Relaxed structures from a DFT study of the gas-phase reaction NH3 + Si(OH)3(Si(OH)3) → SiH(OH)3 + Si(OH)3(NH2); second reactant: a molecular model of an oxygen vacancy, surface modeled: silica

They can include metastable forms and fragments. Learned potentials proposed many of the starting structures.

A free molecule (5 H, 1 N, 3 O and 1 Si atoms, singlet), relaxed in ωB97X-D3(BJ):
10
pbc="F F F"
N -0.711 -1.219 0.552
H -0.756 -1.358 1.549
H -1.491 -1.641 0.074
Si 0.053 0.143 -0.119
O -0.069 -0.1 -1.734
H -0.058 0.694 -2.277
O -0.581 1.625 0.208
H -0.072 2.174 0.812
O 1.586 0.249 0.472
H 2.097 -0.566 0.463

The products' complex (9 H, 1 N, 6 O and 2 Si atoms, singlet), relaxed in ωB97X-D3(BJ):
18
pbc="F F F"
N -1.12 -1.379 0.597
H 1.659 -0.193 -2.868
H -0.919 -2.365 0.483
H -2.116 -1.253 0.73
O -0.816 -0.199 -2.033
H -0.931 -0.65 -1.17
Si 0.579 0.611 -2.268
O 0.251 1.866 -3.268
H -0.682 2.048 -3.422
O 1.218 1.102 -0.823
H 0.615 1.565 -0.223
Si -0.092 -0.523 1.685
O -0.579 1.045 1.513
H -0.562 1.576 2.315
O -0.262 -0.961 3.256
H 0.541 -1.24 3.707
O 1.467 -0.771 1.289
H 1.75 -0.277 0.501

The reactants' complex (9 H, 1 N, 6 O and 2 Si atoms, singlet), relaxed in ωB97X-D3(BJ):
18
pbc="F F F"
N -2.705 -0.912 -0.126
H -2.262 -0.337 -0.84
H -2.907 -1.82 -0.529
H -3.589 -0.481 0.122
O 2.032 0.466 -1.785
H 2.296 -0.448 -1.623
Si 0.776 0.97 -0.843
O 0.986 2.586 -0.61
H 1.891 2.873 -0.449
O -0.686 0.847 -1.613
H -0.817 1.464 -2.342
Si 0.769 -0.384 1.052
O 1.735 0.223 2.243
H 1.265 0.587 3
O -0.67 -0.687 1.74
H -1.449 -0.835 1.14
O 1.537 -1.709 0.424
H 1.799 -2.403 1.039

The products' complex (9 H, 1 N, 6 O and 2 Si atoms, singlet), relaxed in ωB97X-D3(BJ):
18
pbc="F F F"
N 0.08 -1.727 -1.312
H -0.48 0.14 3.329
H -0.247 -2.63 -1.619
H 0.495 -1.759 -0.39
O 0.301 0.949 -1.519
H 1.199 0.791 -1.829
Si -0.746 -0.323 -1.785
O -1.152 -0.54 -3.354
H -1.921 -0.046 -3.654
O -2.115 0.123 -1.006
H -1.991 0.487 -0.119
Si 0.474 0.467 2.252
O 1.758 1.31 2.836
H 1.588 2.135 3.301
O -0.397 1.256 1.123
H 0.01 1.384 0.242
O 1.144 -0.878 1.576
H 2.001 -1.139 1.926
